Relaxed structures from a DFT study of Mg on Ga's site at the Ga core of the perfect 60° dislocation in GaAs (F-43m)

They can include metastable forms and reference structures, such as a clean host or a free molecule. Learned potentials proposed many of the starting structures, and made any amorphous part.

The defect in the dipole's cell (As288Ga287Mg), relaxed in r2SCAN:
576
Lattice="18.9511 -19.7375 -0.8986 22.6495 19.7375 0.508 0 0 16.0337" pbc="T T T"
As 24.828 -0.434 -0.231
As 22.997 -3.711 0.011
Ga 18.333 -2.877 -0.008
Ga 25.3 -2.876 0.016
Ga 23.177 -6.175 0.137
As 16.095 -3.75 0.082
As 20.647 -16.861 0.214
Ga 23.025 -16.026 0.208
As 23.19 -13.559 0.236
Ga 25.555 -12.765 0.249
As 25.607 -10.275 0.227
Ga 20.926 -9.454 0.221
As 20.869 -6.993 0.16
As 27.959 -6.92 0.197
Ga 16.267 -6.191 0.221
As 30.343 -3.433 0.158
Ga 16.123 -16.038 0.27
As 16.277 -13.581 0.332
Ga 18.58 -12.742 0.268
As 18.622 -10.285 0.268
Ga 27.955 -9.436 0.263
Ga 30.305 -5.982 0.252
Ga 14.07 -9.477 0.389
As 14.011 -7.054 0.39
Ga 11.643 -3.013 0.412
As 11.137 -0.639 0.382
As 11.785 -10.282 0.517
Ga 32.941 -2.757 0.485
Ga 9.474 -6.366 0.622
As 7.161 -7.047 0.728
As 9.47 -3.984 0.746
As 40.435 -0.436 0.671
As 33.517 -0.313 0.741
Ga 35.921 0.44 0.693
As 36.464 2.869 0.845
Ga 5.17 -2.854 0.878
Ga 32.136 3.99 1.028
Ga 34.445 7.05 0.968
As 5.708 -0.438 1.075
Ga 8.132 0.335 1.067
Ga 1.199 0.439 1.052
As 8.822 2.746 1.137
As 32.128 6.376 1.075
As 29.907 3.114 1.156
As 11.316 6.005 1.247
Ga 27.566 7.072 1.245
Ga 29.814 10.283 1.168
Ga 11.358 3.456 1.263
Ga 13.652 6.931 1.322
As 13.658 9.45 1.267
As 27.523 9.493 1.261
Ga 25.332 13.588 1.342
Ga 25.454 3.737 1.416
As 18.407 6.151 1.405
As 25.317 6.183 1.356
Ga 20.713 6.981 1.404
As 20.671 9.442 1.376
Ga 16.007 10.267 1.352
Ga 22.974 10.279 1.352
As 16.072 12.745 1.358
As 23.029 12.737 1.381
Ga 18.426 13.559 1.4
As 25.506 16.041 1.422
As 14.445 -0.538 1.542
As 16.254 2.837 1.46
As 23.215 2.857 1.506
Ga 18.558 3.686 1.49
As 18.647 16.023 1.468
Ga 21.007 16.86 1.475
As 21.366 -0.44 1.747
Ga 16.676 0.39 1.665
Ga 23.627 0.418 1.73
As 28.282 -0.361 1.768
As 19.51 -3.715 2.021
Ga 21.787 -2.883 1.984
As 26.603 -3.656 2.053
Ga 14.928 -2.923 2.067
Ga 28.96 -2.78 2.095
Ga 30.282 0.898 2.061
Ga 19.535 -16.025 2.225
Ga 22.04 -12.734 2.241
As 22.093 -10.268 2.227
Ga 24.424 -9.453 2.22
As 17.418 -7.012 2.226
As 24.388 -6.977 2.156
Ga 19.697 -6.171 2.156
Ga 26.718 -6.137 2.176
As 17.2 -16.884 2.264
As 19.71 -13.565 2.265
Ga 15.181 -12.73 2.349
As 29.12 -10.315 2.288
Ga 17.483 -9.46 2.277
As 31.478 -6.883 2.295
As 15.199 -10.294 2.378
Ga 12.869 -6.261 2.411
Ga 33.861 -6.123 2.449
As 12.745 -3.849 2.397
Ga 10.638 -9.517 2.544
As 34.025 -3.637 2.521
As 10.612 -7.119 2.601
Ga 36.461 -2.867 2.571
As 36.974 -0.431 2.694
Ga 39.352 0.416 2.682
Ga 6.073 -6.204 2.755
Ga 8.461 -3.089 2.792
Ga 32.584 0.726 2.785
As 6.16 -3.774 2.857
Ga 35.464 3.789 2.866
As 33.173 3.088 2.99
As 35.54 6.213 2.95
As 9.045 -0.723 3.094
As 2.274 -0.415 3.051
Ga 4.649 0.438 3.078
As 5.206 2.865 3.108
Ga 7.653 3.624 3.136
Ga 30.994 7.124 3.101
Ga 28.767 3.901 3.177
As 7.761 6.114 3.16
As 28.718 6.31 3.235
Ga 10.141 6.895 3.23
As 30.962 9.524 3.154
As 12.669 2.709 3.306
As 24.115 9.453 3.349
Ga 12.491 10.326 3.251
Ga 26.395 10.303 3.281
As 26.427 12.74 3.33
Ga 13.147 0.241 3.425
As 26.603 2.908 3.428
Ga 14.989 3.64 3.421
As 14.88 6.124 3.351
As 21.885 6.156 3.413
Ga 17.21 6.962 3.398
Ga 24.165 7.002 3.364
As 17.185 9.435 3.363
Ga 19.511 10.261 3.381
As 19.577 12.727 3.4
Ga 21.904 13.562 3.397
Ga 24.44 16.888 3.444
As 19.769 2.855 3.52
Ga 22.045 3.7 3.495
As 22.111 16.021 3.467
As 17.898 -0.443 3.716
Ga 20.162 0.409 3.71
Ga 27.055 0.489 3.725
As 24.828 -0.435 3.777
As 23.013 -3.708 4.013
Ga 18.328 -2.878 4
Ga 25.325 -2.874 4.014
Ga 23.181 -6.172 4.143
As 16.091 -3.752 4.089
As 20.645 -16.861 4.222
Ga 23.024 -16.025 4.216
As 23.19 -13.558 4.244
As 25.608 -10.274 4.235
Ga 20.928 -9.453 4.229
As 20.872 -6.991 4.167
As 27.96 -6.919 4.207
Ga 16.265 -6.193 4.229
As 30.337 -3.436 4.186
Ga 16.121 -16.039 4.28
As 16.275 -13.583 4.34
Ga 25.555 -12.764 4.258
Ga 18.579 -12.743 4.276
As 18.623 -10.285 4.276
Ga 27.956 -9.437 4.273
Ga 30.307 -5.991 4.271
Ga 14.068 -9.48 4.396
As 14.009 -7.057 4.398
Ga 11.643 -3.013 4.421
As 11.138 -0.639 4.389
As 11.784 -10.288 4.525
Ga 32.882 -2.742 4.501
Ga 9.473 -6.365 4.631
As 7.16 -7.044 4.737
As 40.428 -0.437 4.679
Ga 35.912 0.439 4.709
As 9.47 -3.983 4.755
As 33.5 -0.316 4.757
Ga 5.175 -2.854 4.887
As 36.459 2.866 4.853
Ga 32.141 3.967 5.024
Ga 34.443 7.043 4.975
As 5.709 -0.438 5.084
Ga 8.132 0.335 5.077
Ga 1.197 0.439 5.06
As 8.823 2.746 5.146
As 32.13 6.357 5.077
As 29.907 3.104 5.163
Ga 29.811 10.287 5.178
Ga 11.358 3.456 5.272
As 11.316 6.005 5.255
Ga 13.653 6.927 5.331
Ga 27.564 7.071 5.257
As 13.659 9.446 5.278
As 27.523 9.493 5.271
Ga 25.453 3.736 5.428
As 18.41 6.144 5.415
As 25.316 6.183 5.365
Ga 20.715 6.978 5.413
As 20.673 9.439 5.385
Ga 16.006 10.269 5.354
Ga 22.976 10.277 5.361
As 23.033 12.734 5.39
As 16.067 12.756 5.359
Ga 18.427 13.555 5.405
Ga 25.335 13.587 5.351
As 25.513 16.039 5.432
As 16.254 2.836 5.469
As 23.215 2.856 5.515
Ga 18.56 3.682 5.499
As 18.63 16.021 5.471
Ga 21.001 16.861 5.477
As 14.445 -0.539 5.551
Ga 16.676 0.389 5.673
Ga 23.626 0.416 5.739
As 21.365 -0.44 5.754
As 28.279 -0.366 5.783
As 19.51 -3.716 6.023
Ga 21.787 -2.883 5.982
As 26.601 -3.658 6.062
Ga 14.928 -2.924 6.075
Ga 28.958 -2.784 6.131
Ga 30.276 0.894 6.085
Ga 19.533 -16.026 6.233
Ga 22.039 -12.735 6.249
As 22.092 -10.269 6.235
Ga 24.424 -9.454 6.229
As 17.417 -7.013 6.233
As 24.387 -6.978 6.163
Ga 19.696 -6.171 6.162
Ga 26.717 -6.138 6.187
As 17.198 -16.886 6.273
As 19.709 -13.566 6.273
As 29.119 -10.317 6.297
Ga 17.482 -9.46 6.284
As 31.477 -6.886 6.31
Ga 15.18 -12.731 6.358
As 15.198 -10.295 6.386
Ga 12.869 -6.262 6.419
As 12.745 -3.85 6.405
Ga 33.859 -6.125 6.46
As 34.018 -3.64 6.497
Ga 10.638 -9.518 6.55
As 10.612 -7.12 6.608
Ga 36.455 -2.868 6.581
As 36.966 -0.431 6.707
Ga 39.346 0.415 6.691
Ga 6.073 -6.204 6.766
Ga 8.461 -3.089 6.802
Ga 32.577 0.723 6.816
As 6.161 -3.774 6.868
Ga 35.463 3.787 6.878
As 33.172 3.085 6.998
As 35.539 6.211 6.958
As 9.047 -0.723 7.103
As 2.273 -0.415 7.058
Ga 4.648 0.438 7.086
As 5.205 2.864 7.116
Ga 7.653 3.623 7.144
Ga 30.994 7.121 7.101
Ga 28.772 3.893 7.19
As 7.76 6.113 7.168
As 28.72 6.304 7.243
Ga 10.14 6.894 7.239
As 30.962 9.522 7.158
As 12.669 2.708 7.315
Ga 12.491 10.323 7.262
Ga 26.395 10.304 7.291
As 26.427 12.74 7.34
Ga 13.146 0.24 7.433
As 26.604 2.905 7.437
Ga 14.989 3.639 7.429
As 14.88 6.123 7.36
As 21.885 6.156 7.423
Ga 17.21 6.96 7.402
Ga 24.164 7.002 7.373
As 17.185 9.433 7.364
As 24.114 9.452 7.359
Ga 19.511 10.261 7.388
As 19.577 12.726 7.406
Ga 21.904 13.562 7.402
Ga 24.439 16.888 7.448
As 19.769 2.855 7.53
Ga 22.045 3.699 7.504
As 22.109 16.021 7.468
As 17.898 -0.443 7.725
Ga 20.162 0.408 7.719
Ga 27.057 0.486 7.743
As 24.826 -0.435 7.784
As 22.995 -3.712 8.013
Ga 18.332 -2.878 8.007
Ga 25.298 -2.878 8.011
Ga 23.175 -6.176 8.149
As 16.094 -3.751 8.098
As 20.644 -16.862 8.229
Ga 23.023 -16.026 8.224
As 25.606 -10.277 8.244
Ga 20.925 -9.455 8.236
As 20.868 -6.994 8.174
As 27.956 -6.923 8.215
Ga 16.266 -6.192 8.237
As 30.331 -3.439 8.206
Ga 16.12 -16.039 8.291
As 16.275 -13.583 8.348
As 23.189 -13.56 8.252
Ga 25.553 -12.766 8.266
Ga 18.578 -12.743 8.284
As 18.621 -10.286 8.284
Ga 27.953 -9.44 8.283
Ga 30.301 -5.988 8.286
Ga 14.068 -9.479 8.404
As 14.01 -7.056 8.406
Ga 11.644 -3.013 8.43
As 11.138 -0.64 8.399
As 11.784 -10.286 8.532
Ga 32.923 -2.77 8.519
Ga 9.474 -6.366 8.639
As 7.161 -7.047 8.745
As 40.428 -0.438 8.686
Ga 35.907 0.437 8.73
As 9.471 -3.984 8.765
As 33.499 -0.322 8.781
Ga 5.17 -2.854 8.896
As 36.46 2.866 8.864
Ga 32.134 3.978 9.024
Ga 34.443 7.045 8.982
As 5.708 -0.438 9.092
Ga 8.132 0.335 9.084
Ga 1.194 0.439 9.067
As 32.127 6.366 9.081
As 8.822 2.745 9.154
As 29.912 3.084 9.173
Ga 29.813 10.283 9.185
Ga 11.357 3.455 9.28
As 11.316 6.003 9.264
Ga 13.652 6.927 9.34
Ga 27.566 7.071 9.263
As 13.658 9.445 9.288
As 27.523 9.492 9.279
Ga 25.455 3.736 9.436
As 18.407 6.15 9.424
As 25.317 6.183 9.374
Ga 20.713 6.98 9.421
As 20.67 9.442 9.394
Ga 16.008 10.261 9.355
Ga 22.974 10.279 9.37
As 16.072 12.738 9.358
As 23.029 12.737 9.4
Ga 18.425 13.557 9.41
Ga 25.331 13.588 9.36
As 25.506 16.041 9.441
As 16.254 2.836 9.478
As 23.216 2.856 9.524
Ga 18.558 3.686 9.508
As 18.638 16.022 9.475
Ga 21.002 16.859 9.479
As 14.445 -0.539 9.559
Ga 16.676 0.389 9.682
Ga 23.626 0.415 9.748
As 21.365 -0.441 9.763
As 28.287 -0.37 9.79
As 19.511 -3.715 10.034
As 26.55 -3.671 10.05
Ga 21.789 -2.884 9.993
Ga 14.93 -2.924 10.084
Ga 28.883 -2.814 10.121
Ga 30.3 0.876 10.121
Ga 19.532 -16.028 10.241
As 22.088 -10.273 10.243
Ga 24.418 -9.461 10.237
As 17.418 -7.011 10.242
As 24.375 -6.986 10.17
Ga 19.697 -6.171 10.171
Ga 26.701 -6.15 10.191
As 17.199 -16.889 10.281
As 19.708 -13.568 10.281
Ga 22.037 -12.738 10.257
As 29.119 -10.318 10.306
Ga 17.484 -9.459 10.293
As 31.48 -6.88 10.319
Ga 15.183 -12.726 10.366
As 15.2 -10.291 10.394
Ga 12.87 -6.262 10.428
Ga 33.874 -6.106 10.442
As 12.747 -3.849 10.414
As 34.036 -3.661 10.5
Ga 10.639 -9.519 10.559
As 10.613 -7.12 10.617
Ga 36.428 -2.881 10.572
As 36.968 -0.437 10.721
Ga 39.339 0.41 10.697
Ga 6.073 -6.205 10.773
Ga 8.46 -3.09 10.81
As 6.16 -3.774 10.875
Ga 32.612 0.745 10.861
Ga 35.466 3.796 10.886
As 33.172 3.113 10.996
As 35.542 6.219 10.966
As 9.047 -0.723 11.111
As 2.27 -0.415 11.066
Ga 4.646 0.437 11.094
As 5.203 2.863 11.124
Ga 30.995 7.119 11.111
Ga 7.652 3.622 11.152
Ga 28.775 3.893 11.19
As 7.76 6.112 11.176
As 28.721 6.303 11.249
Ga 10.14 6.894 11.246
As 30.964 9.52 11.167
As 12.669 2.709 11.323
Ga 12.489 10.334 11.269
Ga 26.394 10.304 11.298
As 26.426 12.74 11.348
Ga 13.146 0.241 11.442
As 26.606 2.906 11.444
Ga 14.989 3.641 11.438
As 14.879 6.125 11.369
As 21.885 6.157 11.431
Ga 17.208 6.969 11.414
Ga 24.164 7.004 11.381
As 17.179 9.444 11.378
As 24.114 9.454 11.367
Ga 19.507 10.266 11.397
As 19.57 12.731 11.416
Ga 21.898 13.565 11.412
As 19.769 2.856 11.538
Ga 22.045 3.7 11.512
As 22.099 16.024 11.48
Ga 24.431 16.888 11.459
As 17.898 -0.443 11.734
Ga 20.162 0.409 11.727
Ga 27.059 0.487 11.742
As 24.829 -0.435 11.793
As 23 -3.711 12.029
Ga 18.333 -2.878 12.017
Ga 25.306 -2.877 12.029
As 16.095 -3.751 12.107
As 20.643 -16.864 12.238
Ga 23.021 -16.029 12.232
Ga 20.927 -9.453 12.246
As 20.869 -6.992 12.184
As 27.931 -6.948 12.221
Ga 16.267 -6.192 12.246
Ga 23.176 -6.175 12.16
As 30.178 -3.479 12.163
Ga 16.132 -16.026 12.298
As 23.185 -13.564 12.261
Ga 25.548 -12.772 12.275
Ga 18.583 -12.738 12.293
As 18.624 -10.283 12.293
As 25.596 -10.287 12.252
Ga 27.94 -9.453 12.29
Ga 30.253 -5.994 12.275
As 16.281 -13.573 12.357
Ga 14.069 -9.478 12.413
As 14.01 -7.055 12.415
Ga 11.643 -3.013 12.438
As 11.137 -0.639 12.407
As 11.785 -10.285 12.541
Mg 32.736 -2.722 12.514
Ga 9.474 -6.366 12.648
As 40.426 -0.438 12.693
Ga 35.924 0.486 12.735
As 7.161 -7.047 12.753
As 9.47 -3.984 12.772
As 33.585 -0.263 12.815
Ga 5.17 -2.854 12.904
As 36.478 2.895 12.874
Ga 32.14 3.975 13.04
Ga 34.444 7.046 12.992
As 5.708 -0.438 13.1
Ga 8.132 0.335 13.093
Ga 1.191 0.437 13.075
As 32.13 6.364 13.093
As 8.822 2.746 13.162
As 29.91 3.096 13.179
Ga 29.814 10.283 13.193
Ga 11.358 3.457 13.288
As 11.316 6.006 13.272
Ga 13.652 6.933 13.349
Ga 27.566 7.071 13.269
As 13.658 9.452 13.295
As 27.524 9.492 13.286
Ga 25.455 3.737 13.441
As 18.407 6.151 13.432
As 25.317 6.183 13.381
Ga 20.713 6.982 13.429
As 20.669 9.444 13.402
Ga 16.003 10.287 13.372
Ga 22.973 10.28 13.378
As 23.028 12.738 13.407
As 16.058 12.77 13.377
Ga 18.416 13.565 13.421
Ga 25.33 13.588 13.367
As 25.506 16.041 13.448
As 16.254 2.837 13.486
As 23.216 2.857 13.531
Ga 18.558 3.686 13.516
As 18.614 16.029 13.485
Ga 20.983 16.86 13.492
As 14.445 -0.539 13.568
Ga 16.676 0.389 13.691
As 21.365 -0.44 13.772
As 28.288 -0.365 13.794
Ga 23.627 0.416 13.755
As 19.512 -3.715 14.044
Ga 21.789 -2.883 14.005
As 26.555 -3.668 14.091
Ga 14.93 -2.923 14.092
Ga 28.892 -2.806 14.12
Ga 30.303 0.882 14.102
Ga 24.419 -9.459 14.247
As 24.378 -6.984 14.182
Ga 19.698 -6.17 14.18
Ga 26.706 -6.147 14.204
As 17.203 -16.886 14.289
Ga 19.535 -16.027 14.251
As 19.71 -13.567 14.29
Ga 22.038 -12.737 14.266
As 22.089 -10.272 14.253
As 29.121 -10.315 14.313
Ga 17.485 -9.458 14.302
As 17.419 -7.011 14.251
As 31.482 -6.868 14.312
Ga 15.184 -12.724 14.375
As 15.2 -10.29 14.403
Ga 12.87 -6.261 14.436
As 12.747 -3.849 14.422
Ga 33.876 -6.089 14.496
As 34.059 -3.633 14.546
Ga 10.639 -9.518 14.568
As 10.613 -7.12 14.625
Ga 36.445 -2.877 14.617
As 36.984 -0.434 14.716
Ga 39.35 0.413 14.71
Ga 6.073 -6.205 14.781
Ga 8.46 -3.09 14.817
Ga 32.622 0.77 14.809
As 6.159 -3.774 14.883
Ga 35.466 3.801 14.897
As 33.17 3.126 15.031
As 35.543 6.222 14.978
As 9.046 -0.723 15.119
As 2.271 -0.415 15.074
Ga 4.646 0.438 15.102
As 5.204 2.864 15.133
Ga 30.996 7.119 15.121
Ga 7.652 3.623 15.161
Ga 28.771 3.897 15.196
As 7.76 6.113 15.185
As 30.964 9.521 15.176
As 12.669 2.71 15.331
As 28.72 6.307 15.258
Ga 10.141 6.897 15.255
Ga 12.49 10.342 15.274
Ga 26.395 10.304 15.306
Ga 13.146 0.241 15.45
Ga 14.989 3.642 15.446
As 14.88 6.126 15.376
As 21.885 6.157 15.438
Ga 17.208 6.969 15.421
Ga 24.165 7.004 15.389
As 17.18 9.444 15.384
As 24.114 9.454 15.374
Ga 19.507 10.267 15.406
As 19.571 12.732 15.422
As 26.426 12.74 15.355
Ga 21.898 13.565 15.42
As 19.769 2.856 15.546
As 26.605 2.908 15.452
Ga 22.046 3.701 15.519
As 22.099 16.024 15.486
Ga 24.431 16.889 15.466
As 17.899 -0.443 15.742
Ga 20.163 0.41 15.736
Ga 27.057 0.489 15.743
